Relaxed structures from a DFT study of a free-standing (101) film of 7 cation layers cut from polar orthorhombic (Pca21) ZrO2; polar axis c, bare

They can include metastable forms, forms that only their symmetry keeps from distorting, and reference structures, such as a clean host or a free molecule. Many lattices were held, and may come from another functional. Learned potentials proposed many of the starting structures, and made any amorphous part.

A film (28 O and 14 Zr atoms), relaxed in r2SCAN+rVV10:
42
Lattice="5.0622 0 0 0 7.3253 0 0 0 26.1" pbc="T T F"
O 2.001 1.834 7.024
O 1.58 5.551 7.036
O 4.327 3.037 7.171
Zr 1.076 0.119 7.502
Zr 1.033 3.649 7.59
O 4.201 7.153 7.77
Zr 3.543 1.858 8.717
O 2.586 3.766 9.036
O 0.43 1.751 9.149
O 2.193 0.017 9.15
Zr 3.565 5.668 9.204
O 0.15 4.479 9.365
O 4.561 6.733 10.647
O 2.795 1.97 10.759
Zr 1.407 3.681 10.939
O 2.388 5.558 10.927
Zr 1.205 0.406 10.991
O 0.347 2.111 11.738
O 0.302 4.655 12.473
Zr 3.694 5.741 12.641
O 2.35 0.196 12.652
O 2.664 3.7 12.719
Zr 3.672 1.858 12.85
O 4.819 0.081 13.301
O 4.729 2.701 14.425
Zr 1.31 3.893 14.442
O 2.628 5.643 14.368
O 2.337 1.817 14.579
Zr 1.329 7.237 14.691
O 0.213 5.509 15.218
Zr 3.692 1.946 16.242
O 2.375 3.773 16.237
O 0.339 0.793 16.333
O 2.716 7.231 16.413
Zr 3.737 5.43 16.798
O 4.819 3.566 17.069
O 2.765 1.927 17.996
Zr 1.296 0.168 18.117
Zr 1.408 3.432 18.169
O 4.849 6.21 18.197
O 2.282 5.295 18.375
O 0.595 1.74 19.076

A film (28 O and 14 Zr atoms), relaxed in r2SCAN+rVV10:
42
Lattice="5.0622 0 0 0 7.3253 0 0 0 26.1" pbc="T T F"
O 1.949 5.841 6.998
O 4.584 2.756 7.287
O 1.983 2.005 7.706
Zr 1.084 0.097 7.758
Zr 0.942 4.088 7.75
O 4.732 5.762 7.842
Zr 3.567 2.266 8.975
O 2.39 4.203 9.239
O 4.761 0.584 9.281
O 2.217 7.247 9.427
O 4.944 3.817 9.622
Zr 3.744 5.814 9.572
O 2.611 2.21 10.93
O 0.028 5.977 11.072
Zr 1.311 3.863 11.245
Zr 1.236 0.332 11.282
O 2.551 5.584 11.447
O 0.183 2.023 11.587
O 2.53 0.436 12.885
O 0.029 4.169 12.936
Zr 3.788 2.077 13.006
Zr 3.802 5.733 13.09
O 0 0.049 13.221
O 2.498 3.64 13.158
O 2.339 5.783 14.508
O 5.023 2.23 14.655
Zr 1.292 0.147 14.829
Zr 1.216 3.942 14.851
O 2.478 1.846 15.032
O 4.974 5.597 15.168
Zr 3.835 2.005 16.525
O 2.64 3.998 16.478
O 0.287 0.557 16.676
O 2.805 7.226 16.803
O 0.13 3.61 16.862
Zr 4.017 5.553 17.121
Zr 1.432 0.39 18.341
O 2.849 2.048 18.255
Zr 1.578 3.728 18.349
O 0.534 5.806 18.395
O 2.996 5.064 18.808
O 0.571 1.972 19.102

A film (28 O and 14 Zr atoms), relaxed in r2SCAN+rVV10:
42
Lattice="5.0622 0 0 0 7.3253 0 0 0 26.1" pbc="T T F"
O 1.936 5.845 7.007
O 4.573 2.749 7.296
O 1.972 2.012 7.706
Zr 1.073 0.102 7.764
Zr 0.926 4.088 7.757
O 4.718 5.769 7.847
Zr 3.55 2.262 8.983
O 2.373 4.207 9.245
O 4.762 0.589 9.3
O 2.22 7.266 9.427
O 4.925 3.819 9.624
Zr 3.732 5.814 9.577
O 2.598 2.22 10.936
O 0.028 5.969 11.067
Zr 1.29 3.879 11.248
Zr 1.216 0.341 11.277
O 2.542 5.596 11.446
O 0.171 2.036 11.591
O 2.506 0.447 12.888
O 0.004 4.177 12.939
Zr 3.763 2.089 12.999
Zr 3.779 5.744 13.096
O 5.039 0.058 13.21
O 2.473 3.652 13.156
O 2.31 5.792 14.506
O 4.997 2.235 14.651
Zr 1.265 0.161 14.822
Zr 1.189 3.951 14.849
O 2.449 1.861 15.03
O 4.945 5.61 15.162
Zr 3.809 2.016 16.519
O 2.616 4.01 16.473
O 0.258 0.564 16.671
O 2.776 7.239 16.795
O 0.105 3.622 16.853
Zr 3.99 5.566 17.113
O 2.822 2.059 18.25
Zr 1.404 0.4 18.334
Zr 1.552 3.739 18.341
O 0.505 5.817 18.39
O 2.967 5.079 18.801
O 0.543 1.983 19.093
